Relaxed surfaces of Ni4Pd3Cu (P4mm)

Miller indices refer to the conventional cell with roughly a = 3.8 Å, c = 6.9 Å. A slab's termination, or an adsorbate's site, needn't be the most stable one. Unless it was free, the lattice is the bulk crystal's, which may come from another functional.

A (001) slab (2 Cu, 8 Ni and 6 Pd atoms, net moment 7.7 μB), relaxed in r2SCAN with the first 8 atoms held:
16
Lattice="3.727 0 0 0 3.727 0 0 0 26.5804" pbc="T T F"
Ni 1.864 0 10.495
Ni 0 1.864 10.495
Pd 0 0 12.258
Cu 1.864 1.864 12.282
Pd 1.864 0 14.298
Pd 0 1.864 14.298
Ni 0 0 16.13
Ni 1.864 1.864 16.125
Pd 1.864 0 7.168
Pd 0 1.864 7.168
Ni 0 0 8.962
Ni 1.864 1.864 8.962
Ni 1.864 0 17.657
Ni 0 1.864 17.657
Cu 1.864 1.864 19.296
Pd 0 0 19.438

A (112) slab (5 Cu, 20 Ni and 15 Pd atoms, net moment 19.9 μB), relaxed in r2SCAN with the first 8 atoms held:
40
Lattice="5.2708 0 0 0 8.8892 0 0 0 22.9426" pbc="T T F"
Ni 1.318 6.211 11.4
Ni 3.953 6.211 11.4
Pd 0 8.412 11.384
Cu 2.635 8.432 11.399
Pd 1.318 1.947 11.533
Pd 3.953 1.947 11.533
Ni 0 4.2 11.555
Ni 2.635 4.204 11.558
Pd 0 2.539 7.142
Cu 2.635 2.613 7.219
Pd 1.323 5.026 7.201
Pd 3.948 5.026 7.201
Ni 1.271 0.314 7.319
Ni 3.999 0.314 7.319
Ni 0 7.185 7.354
Ni 2.635 7.225 7.355
Cu 0 1.116 9.33
Pd 2.635 1.072 9.297
Ni 1.322 7.76 9.325
Ni 3.948 7.76 9.325
Pd 1.315 3.473 9.384
Pd 3.956 3.473 9.384
Ni 0 5.697 9.394
Ni 2.635 5.694 9.382
Ni 1.306 4.714 13.518
Ni 3.964 4.714 13.518
Pd 2.635 6.885 13.523
Pd 1.316 0.374 13.646
Pd 3.954 0.374 13.646
Ni 2.635 2.644 13.629
Ni 0 2.654 13.648
Cu 0 6.912 13.558
Ni 1.346 3.188 15.566
Ni 3.924 3.188 15.566
Cu 2.635 5.36 15.604
Ni 2.635 1.149 15.733
Ni 0 1.169 15.721
Pd 0 5.351 15.657
Pd 1.317 7.741 15.831
Pd 3.953 7.741 15.831

A (113) slab (6 Cu, 24 Ni and 18 Pd atoms, net moment 23.9 μB), relaxed in r2SCAN with the first 20 atoms held:
48
Lattice="5.2708 0 0 2.6354 10.6651 0 0 0 24.2829" pbc="T T F"
Pd 5.271 7.011 10.05
Cu 2.635 7.028 10.068
Pd 3.953 9.357 10.678
Pd 6.589 9.357 10.678
Ni 2.635 0.895 11.148
Ni 5.271 0.899 11.152
Ni 1.318 2.898 11.396
Ni 3.953 2.898 11.396
Pd 2.635 5.058 11.818
Cu 5.271 5.074 11.837
Pd 3.953 7.404 12.446
Pd 6.589 7.404 12.446
Ni 2.635 9.607 12.916
Ni 5.271 9.611 12.92
Ni 1.318 0.944 13.165
Ni 3.953 0.944 13.165
Cu 2.635 3.121 13.605
Pd 5.271 3.104 13.587
Pd 3.953 5.45 14.215
Pd 6.589 5.45 14.215
Pd 1.316 2.653 7.133
Pd 3.955 2.653 7.133
Ni 2.635 4.717 7.654
Ni 5.271 4.743 7.652
Ni 3.916 6.685 7.968
Ni 6.625 6.685 7.968
Pd 2.635 8.874 8.268
Cu 5.271 8.942 8.351
Pd 1.323 0.572 8.827
Pd 3.948 0.572 8.827
Ni 2.635 2.773 9.342
Ni 5.271 2.763 9.336
Ni 1.305 4.822 9.688
Ni 3.966 4.822 9.688
Ni 2.635 7.687 14.636
Ni 5.271 7.693 14.639
Ni 3.937 9.759 14.919
Ni 6.605 9.759 14.919
Pd 2.635 1.236 15.438
Cu 5.271 1.251 15.38
Pd 1.316 3.53 16.038
Pd 3.955 3.53 16.038
Ni 2.635 5.788 16.401
Ni 5.271 5.817 16.407
Ni 3.937 7.805 16.635
Ni 6.605 7.805 16.635
Cu 5.271 9.836 16.972
Pd 2.635 9.972 17.086
